Relaxed surfaces of CuAu5In (P21/m)

Miller indices refer to the conventional cell with roughly a = 7.7 Å, b = 4.8 Å, c = 7.7 Å, beta = 120.0°. A slab's termination, or an adsorbate's site, needn't be the most stable one. Unless it was free, the lattice is the bulk crystal's, which may come from another functional.

A (010) slab (20 Au, 4 Cu and 4 In atoms), relaxed in r2SCAN:
28
Lattice="7.5874 0 0 3.8214 6.7058 0 0 0 21.4465" pbc="T T F"
In 3.269 5.105 6.873
Au 1.653 0.402 7.109
Au 6.418 1.287 7.088
Au 8.698 3.21 7.154
Au 5.932 4.13 7.187
Au 8.106 6.031 7.205
Cu 3.829 2.176 7.405
In 8.124 1.639 9.48
Au 4.971 5.466 9.55
Au 9.797 6.272 9.522
Au 3.31 0.675 9.577
Au 5.449 2.574 9.558
Au 2.743 3.507 9.56
Cu 7.567 4.545 9.553
Au 1.612 0.434 11.925
Au 6.438 1.24 11.897
Cu 3.842 2.161 11.894
Au 8.666 3.198 11.886
Au 5.96 4.132 11.888
Au 8.099 6.031 11.87
In 3.285 5.067 11.967
Cu 7.58 4.529 14.042
Au 3.303 0.675 14.241
Au 5.477 2.576 14.26
Au 2.711 3.496 14.293
Au 9.756 6.304 14.338
Au 4.991 5.419 14.359
In 8.139 1.601 14.573

A (010) slab with H added as an adsorbate (20 Au, 4 Cu, 1 H and 4 In atoms), relaxed in r2SCAN with the first 14 atoms held:
29
Lattice="7.5874 0 0 -3.766 6.7058 0 0 0 21.4465" pbc="T T F"
In 3.269 5.105 5.623
Au 6.418 1.287 5.838
Au 1.653 0.402 5.859
Au 1.111 3.21 5.904
Au -1.656 4.13 5.937
Au 0.518 6.031 5.955
Cu 3.829 2.176 6.155
In 0.537 1.639 8.23
Au 3.31 0.675 8.327
Au 5.449 2.574 8.308
Au 2.743 3.507 8.31
Cu -0.02 4.545 8.303
Au -2.616 5.466 8.3
Au 2.21 6.272 8.272
Au 6.471 1.228 10.621
Au -1.607 4.155 10.633
Au 0.549 6.022 10.618
Au 1.65 0.439 10.695
Cu 3.87 2.106 10.67
Au 1.077 3.21 10.67
In 3.325 5.035 10.729
Cu -0.024 4.519 12.82
Au 5.498 2.531 12.976
Au 3.388 0.666 13.075
Au 2.765 3.451 13.064
Au 2.274 6.264 13.089
In 0.571 1.639 13.266
Au -2.65 5.38 13.283
H -0.911 5.706 13.788

A (010) slab with H added as an adsorbate (20 Au, 4 Cu, 1 H and 4 In atoms), relaxed in r2SCAN with the first 14 atoms held:
29
Lattice="7.5874 0 0 -3.766 6.7058 0 0 0 21.4465" pbc="T T F"
In 3.269 5.105 5.623
Au 6.418 1.287 5.838
Au 1.653 0.402 5.859
Au 1.111 3.21 5.904
Au -1.656 4.13 5.937
Au 0.518 6.031 5.955
Cu 3.829 2.176 6.155
In 0.537 1.639 8.23
Au 3.31 0.675 8.327
Au 5.449 2.574 8.308
Au 2.743 3.507 8.31
Cu -0.02 4.545 8.303
Au -2.616 5.466 8.3
Au 2.21 6.272 8.272
Cu 3.844 2.222 10.492
Au 1.013 3.183 10.62
Au 0.517 5.99 10.608
Au 1.654 0.422 10.721
Au 6.435 1.247 10.668
Au -1.675 4.137 10.691
In 3.276 5.035 10.765
Au 3.609 0.987 12.839
Cu -0.05 4.737 12.849
Au 2.389 3.518 13.138
Au 5.988 2.474 13.23
Au 2.258 6.313 13.158
In 0.859 1.205 13.425
Au -2.788 5.105 13.355
H -1.308 4.158 13.957

A (010) slab with H added as an adsorbate (20 Au, 4 Cu, 1 H and 4 In atoms), relaxed in r2SCAN with the first 14 atoms held:
29
Lattice="7.5874 0 0 -3.766 6.7058 0 0 0 21.4465" pbc="T T F"
In 3.269 5.105 5.623
Au 6.418 1.287 5.838
Au 1.653 0.402 5.859
Au 1.111 3.21 5.904
Au -1.656 4.13 5.937
Au 0.518 6.031 5.955
Cu 3.829 2.176 6.155
In 0.537 1.639 8.23
Au 3.31 0.675 8.327
Au 5.449 2.574 8.308
Au 2.743 3.507 8.31
Cu -0.02 4.545 8.303
Au -2.616 5.466 8.3
Au 2.21 6.272 8.272
Cu 3.854 2.195 10.639
Au 1.036 3.243 10.612
Au -1.645 4.147 10.613
Au 0.487 6.06 10.647
Au 1.603 0.492 10.661
In 3.271 5.086 10.695
Au 6.4 1.199 10.767
Cu -0.061 4.523 12.786
Au 3.229 0.805 13.006
Au 5.437 2.696 13.049
Au 2.706 3.564 13.017
Au -2.568 5.526 13.075
Au 2.045 6.363 13.154
In 0.497 1.701 13.287
H 1.957 5.834 14.655

A (010) slab (20 Au, 4 Cu and 4 In atoms), relaxed in r2SCAN with the first 14 atoms held:
28
Lattice="7.5874 0 0 -3.766 6.7058 0 0 0 21.4465" pbc="T T F"
In 3.269 5.105 5.623
Au 6.418 1.287 5.838
Au 1.653 0.402 5.859
Au 1.111 3.21 5.904
Au -1.656 4.13 5.937
Au 0.518 6.031 5.955
Cu 3.829 2.176 6.155
In 0.537 1.639 8.23
Au 3.31 0.675 8.327
Au 5.449 2.574 8.308
Au 2.743 3.507 8.31
Cu -0.02 4.545 8.303
Au -2.616 5.466 8.3
Au 2.21 6.272 8.272
Cu 3.855 2.164 10.631
Au 1.058 3.202 10.644
Au -1.642 4.14 10.641
Au 0.512 6.03 10.615
Au 1.619 0.449 10.67
Au 6.439 1.239 10.652
In 3.273 5.061 10.713
Cu -0.035 4.551 12.784
Au 3.314 0.669 12.999
Au 5.481 2.584 13.023
Au 2.707 3.473 13.045
Au -2.62 5.44 13.104
Au 2.162 6.282 13.1
In 0.54 1.603 13.314

A (010) slab with CO added as an adsorbate (20 Au, 1 C, 4 Cu, 4 In and 1 O atoms), relaxed in r2SCAN with the first 14 atoms held:
30
Lattice="7.5874 0 0 -3.766 6.7058 0 0 0 21.4465" pbc="T T F"
In 3.269 5.105 5.623
Au 6.418 1.287 5.838
Au 1.653 0.402 5.859
Au 1.111 3.21 5.904
Au -1.656 4.13 5.937
Au 0.518 6.031 5.955
Cu 3.829 2.176 6.155
In 0.537 1.639 8.23
Au 3.31 0.675 8.327
Au 5.449 2.574 8.308
Au 2.743 3.507 8.31
Cu -0.02 4.545 8.303
Au -2.616 5.466 8.3
Au 2.21 6.272 8.272
Au 1.647 0.448 10.643
Au 6.466 1.254 10.611
Cu 3.883 2.183 10.582
Au 1.077 3.21 10.72
Au -1.588 4.172 10.666
In 3.292 5.058 10.684
Au 0.545 6.03 10.656
Cu -0.019 4.622 12.936
Au 3.314 0.748 12.957
Au 5.494 2.563 12.988
Au 2.797 3.537 13.052
Au -2.648 5.466 13.062
Au 2.231 6.396 13.085
In 0.596 1.619 13.257
C 0.029 4.746 14.79
O 0.028 4.828 15.924

A (010) slab with CO added as an adsorbate (20 Au, 1 C, 4 Cu, 4 In and 1 O atoms), relaxed in r2SCAN with the first 14 atoms held:
30
Lattice="7.5874 0 0 -3.766 6.7058 0 0 0 21.4465" pbc="T T F"
In 3.269 5.105 5.623
Au 6.418 1.287 5.838
Au 1.653 0.402 5.859
Au 1.111 3.21 5.904
Au -1.656 4.13 5.937
Au 0.518 6.031 5.955
Cu 3.829 2.176 6.155
In 0.537 1.639 8.23
Au 3.31 0.675 8.327
Au 5.449 2.574 8.308
Au 2.743 3.507 8.31
Cu -0.02 4.545 8.303
Au -2.616 5.466 8.3
Au 2.21 6.272 8.272
Cu 3.797 2.232 10.598
Au 1.037 3.128 10.611
Au 0.537 6 10.557
Au 1.594 0.359 10.729
Au 6.352 1.291 10.718
Au -1.633 4.141 10.692
In 3.283 5.062 10.72
Cu 0.179 4.635 12.753
Au 3.493 0.757 12.912
Au 2.679 3.495 13.019
Au 2.312 6.278 13.138
Au 5.684 2.501 13.206
Au -2.407 5.555 13.24
In 0.711 1.571 13.337
C -2.226 4.004 14.681
O 5.341 3.978 15.838
